Relaxed surfaces of Cr3Be3C (Fd-3m)

Miller indices refer to the conventional cell with roughly a = 10.1 Å. A slab's termination, or an adsorbate's site, needn't be the most stable one. Unless it was free, the lattice is the bulk crystal's, which may come from another functional.

A (111) slab (24 Be, 8 C and 24 Cr atoms, net moment 3.9 μB), relaxed in r2SCAN with the first 21 atoms held:
56
Lattice="7.2421 0 0 -3.6211 6.2719 0 0 0 24.6828" pbc="T T F"
Cr 3.958 0.195 10.841
Cr 6.905 0.195 10.841
Cr 5.432 2.747 10.841
C 0 2.091 11.256
C 3.621 2.091 11.256
Be -1.811 5.227 11.256
C 1.811 5.227 11.256
Cr 1.811 1.435 11.67
Cr 0.337 3.987 11.67
Cr 3.284 3.987 11.67
Be -1.811 3.889 13.013
Be -2.969 5.895 13.013
Be -0.652 5.895 13.013
Cr -0.407 1.856 13.139
Cr 4.028 1.856 13.139
Cr 1.811 5.696 13.139
Be 1.811 3.136 13.495
Be 1.811 1.045 14.192
C 5.432 1.045 14.192
Be 0 4.181 14.192
Be 3.621 4.181 14.192
Cr 1.811 1.328 7.282
Be -0.74 1.663 7.292
Be 4.361 1.663 7.292
Cr 0.245 4.04 7.282
Cr 3.376 4.04 7.282
Be 1.811 6.081 7.292
Be -1.811 5.227 7.875
C 1.811 3.136 8.15
Be -1.811 3.14 8.422
Be -3.618 6.27 8.422
Be -0.003 6.27 8.422
Be 5.432 1.045 9.081
Cr 0.427 2.337 9.343
Cr 3.194 2.337 9.343
Cr 1.811 4.734 9.343
Be 1.811 0.309 9.552
Be -0.637 4.549 9.552
Be 4.258 4.549 9.552
Be -1.811 5.227 14.882
Cr 4.02 0.23 15.277
Cr 6.843 0.23 15.277
Cr 5.432 2.675 15.277
Be 0.682 2.485 15.37
Be 2.939 2.485 15.37
Be 1.811 4.439 15.37
Cr 1.811 0.66 16.755
Cr -0.334 4.374 16.755
Cr 3.955 4.374 16.755
Be 1.811 3.136 17.199
Cr -0.365 1.88 17.4
Cr 3.986 1.88 17.4
C -1.811 3.225 17.371
Cr 1.811 5.648 17.4
C -3.544 6.227 17.371
C -0.077 6.227 17.371

A (110) slab (36 Be, 12 C and 36 Cr atoms, net moment 2.7 μB), relaxed in r2SCAN with the first 28 atoms held:
84
Lattice="7.2421 0 0 0 10.2186 0 0 0 23.9984" pbc="T T F"
Cr 5.432 9.467 10.745
C 0 0.023 10.782
C 3.621 0.023 10.782
Cr 1.811 0.798 10.82
Be 0.652 3.052 10.762
Be 2.969 3.052 10.762
Cr 5.432 3.287 10.774
Be 0 5.133 10.782
Be 3.621 5.133 10.782
Cr 1.811 6.978 10.791
Be 4.273 7.213 10.802
Be 6.59 7.213 10.802
Be 1.811 4.694 11.915
Be 5.432 5.588 11.953
Cr 3.958 1.337 12.211
Cr 6.905 1.337 12.211
Cr 0.407 8.968 12.188
Cr 3.214 8.968 12.188
Be 1.811 2.59 12.585
C 5.432 2.59 12.585
C 1.811 7.699 12.585
Be 5.432 7.699 12.585
Cr 3.958 3.842 12.958
Cr 6.905 3.842 12.958
Cr 0.407 6.43 12.981
Cr 3.214 6.43 12.981
Be 5.432 9.81 13.216
Be 1.811 0.485 13.254
Cr 5.432 1.78 7.072
C 0.024 5.112 7.068
C 3.597 5.112 7.068
Cr 1.811 8.474 7.076
Cr 1.811 4.411 7.236
Be 4.35 8.162 7.249
Be 6.513 8.162 7.249
Be 0.746 2.066 7.309
Be 2.875 2.066 7.309
Cr 5.432 5.768 7.277
Be 0.004 10.214 7.377
Be 3.617 10.214 7.377
Be 1.811 0.474 8.409
Be 5.432 9.755 8.365
Cr 3.985 3.846 8.626
Cr 6.878 3.846 8.626
Cr 0.341 6.418 8.581
Cr 3.28 6.418 8.581
C 5.432 2.568 8.919
C 1.811 7.675 8.929
Be 1.811 2.567 9.043
Be 5.432 7.671 9.006
Cr 4.013 1.279 9.324
Cr 6.85 1.279 9.324
Cr 0.343 8.93 9.315
Cr 3.278 8.93 9.315
Be 1.811 4.668 9.645
Be 5.432 5.591 9.68
Be 0.001 0.041 14.335
Be 3.62 0.041 14.335
Cr 1.811 4.412 14.326
Be 4.296 8.187 14.349
Be 6.567 8.187 14.349
Be 0.667 2.129 14.371
Be 2.954 2.129 14.371
C 3.631 5.157 14.367
C 7.233 5.157 14.367
Cr 5.432 5.927 14.413
Cr 1.811 8.385 14.423
Cr 5.432 1.862 14.46
Be 1.811 0.523 15.533
Be 5.432 9.767 15.513
Cr 4.043 3.87 15.786
Cr 6.82 3.87 15.786
Cr 0.386 6.518 15.753
Cr 3.235 6.518 15.753
Be 1.811 2.697 16.122
Be 5.432 7.651 16.14
C 1.811 7.655 16.446
Cr 3.965 1.367 16.498
Cr 6.899 1.367 16.498
C 5.432 2.714 16.47
Be 1.811 4.76 16.638
Cr 0.315 8.952 16.551
Cr 3.306 8.952 16.551
Be 5.432 5.568 16.735

A (311) slab (48 Be, 16 C and 48 Cr atoms, net moment 0.5 μB), relaxed in r2SCAN with the first 42 atoms held:
112
Lattice="7.2421 0 0 -3.6211 11.9899 0 0 0 25.9353" pbc="T T F"
Cr 1.811 0.805 10.77
C 1.811 2.734 10.895
Be 5.432 2.734 10.895
C 0 8.729 10.895
C 3.621 8.729 10.895
Cr 1.811 4.663 11.019
Be -0.652 4.551 11.226
Be 4.273 4.551 11.226
Cr 0.337 6.873 11.462
Cr 3.284 6.873 11.462
Be 1.811 11.157 11.546
Cr -1.811 8.36 11.577
Cr 0.407 2.543 12.21
Cr 3.214 2.543 12.21
Be -1.811 10.737 12.335
Be 0 0 12.431
Be 3.621 0 12.431
Be -1.811 5.995 12.431
C 1.811 5.995 12.431
Be 5.432 1.253 12.526
Cr 0.407 9.446 12.651
Cr 3.214 9.446 12.651
Be 1.811 0.832 13.316
Cr 5.432 3.63 13.284
Cr 0.337 5.117 13.399
Cr 3.284 5.117 13.399
Be -0.652 7.439 13.635
Be 4.273 7.439 13.635
Cr 1.811 7.327 13.842
C 0 3.261 13.967
C 3.621 3.261 13.967
Be -1.811 9.256 13.967
C 1.811 9.256 13.967
Cr 1.811 11.185 14.091
Be -2.969 11.073 14.298
Be -0.652 11.073 14.298
Cr -0.337 1.405 14.534
Cr 3.958 1.405 14.534
Cr 1.811 2.892 14.649
Be 5.432 5.689 14.618
Cr 0.407 9.065 15.282
Cr 3.214 9.065 15.282
Cr -0.306 4.17 7.295
Cr 3.928 4.17 7.295
Cr 1.811 2.501 7.429
Be 1.811 11.692 7.397
C -0.119 2.117 7.649
C 3.741 2.117 7.649
Be 0.672 6.426 7.592
Be 2.949 6.426 7.592
C -1.811 8.102 7.744
Cr -1.811 6.155 7.802
Be 1.811 8.237 8.058
Cr -1.811 9.987 8.084
Be 0.687 10.064 8.22
Be 2.934 10.064 8.22
Cr 0.245 0.365 8.431
Cr 3.376 0.365 8.431
Cr 5.432 1.801 8.493
Be 1.811 4.685 8.462
Cr -0.399 8.077 9.083
Cr 4.02 8.077 9.083
Be 5.432 4.176 9.314
C -1.811 11.458 9.324
Be 0.016 5.461 9.404
Be 3.605 5.461 9.404
Be 1.811 11.454 9.45
Be 1.811 6.719 9.501
Cr 0.407 2.928 9.552
Cr 3.214 2.928 9.552
Cr 1.811 9.101 10.246
Be -1.811 6.295 10.264
Cr -0.363 10.587 10.341
Cr 3.984 10.587 10.341
Be 4.28 0.916 10.591
Be 6.583 0.916 10.591
Be 1.811 5.279 15.374
Be 1.811 0.505 15.479
C 5.432 0.52 15.512
Be 0.008 6.531 15.464
Be 3.613 6.531 15.464
Be -1.811 7.777 15.563
Cr -0.413 3.981 15.775
Cr 4.034 3.981 15.775
Be 1.811 7.342 16.33
Cr -1.811 10.14 16.337
Cr 0.341 11.591 16.461
Cr 3.28 11.591 16.461
Be 0.672 1.934 16.64
Be 2.949 1.934 16.64
Cr 5.432 1.846 16.929
Be 1.811 3.793 16.924
C -0.079 9.756 17.13
C 3.7 9.756 17.13
Cr 5.432 5.705 17.171
C 5.432 3.762 17.256
Be 0.694 5.699 17.316
Be 2.927 5.699 17.316
Cr 1.811 9.486 17.537
Be 1.811 0.21 17.617
Cr -0.323 7.862 17.598
Cr 3.944 7.862 17.598
Be 1.811 11.781 18.32
Be -0.091 1.057 18.385
Be 3.712 1.057 18.385
Cr -0.149 3.559 18.37
Cr 3.77 3.559 18.37
C -1.811 7.291 18.45
Be 1.811 7.303 18.436
Be 1.811 2.126 18.513
Cr -0.347 10.62 18.916
Cr 3.968 10.62 18.916

A (100) slab (24 Be, 8 C and 24 Cr atoms, net moment 1.5 μB), relaxed in r2SCAN with the first 23 atoms held:
56
Lattice="7.2092 0 0 0 7.2421 0 0 0 23.9573" pbc="T T F"
Be 2.507 5.432 9.958
Be 4.812 5.432 9.957
C 0.033 0 10.404
Be 3.638 0 10.404
C 0.033 3.621 10.404
Be 3.638 3.621 10.404
Be 4.768 1.811 10.85
Be 2.464 1.811 10.851
Cr 7.199 1.811 11.179
Cr 1.431 4.028 11.687
Cr 5.805 3.958 11.708
Cr 1.431 6.835 11.687
Cr 5.805 6.905 11.708
Cr 3.617 5.432 12.249
Be 3.604 0.652 12.484
Be 3.604 2.969 12.484
Be 1.819 1.811 12.959
Be 5.423 1.811 12.959
C 1.819 5.432 12.959
C 5.423 5.432 12.959
Be 0.034 0.652 13.433
Be 0.034 2.969 13.433
Cr 0.021 5.432 13.668
Cr 0.155 1.811 7.447
Be 0.036 4.342 7.565
Be 0.036 6.521 7.565
C 2.046 1.811 7.792
C 5.44 1.811 8.039
Be 1.805 5.432 8.013
Be 5.504 5.432 8.037
Be 3.671 4.29 8.396
Be 3.671 6.573 8.396
Cr 3.609 1.811 8.709
Cr 1.489 0.34 9.051
Cr 5.813 0.313 9.059
Cr 1.489 3.281 9.051
Cr 5.813 3.308 9.059
Cr 0.082 5.432 9.707
Cr 5.05 3.935 14.22
Cr 5.05 6.928 14.22
Cr 2.194 4.007 14.251
Cr 2.194 6.857 14.251
Cr 3.63 1.811 14.734
Be 1.162 1.811 14.983
Be 6.132 1.811 15.005
Be 0.01 3.696 15.404
Be 0.01 7.167 15.404
C 3.626 0.077 15.59
C 3.626 3.544 15.59
Be 6.083 5.432 15.886
Be 1.083 5.432 15.989
Cr 3.509 5.432 16.102
Cr 2.069 0.36 16.868
Cr 5.177 0.384 16.855
Cr 5.177 3.237 16.855
Cr 2.069 3.261 16.868
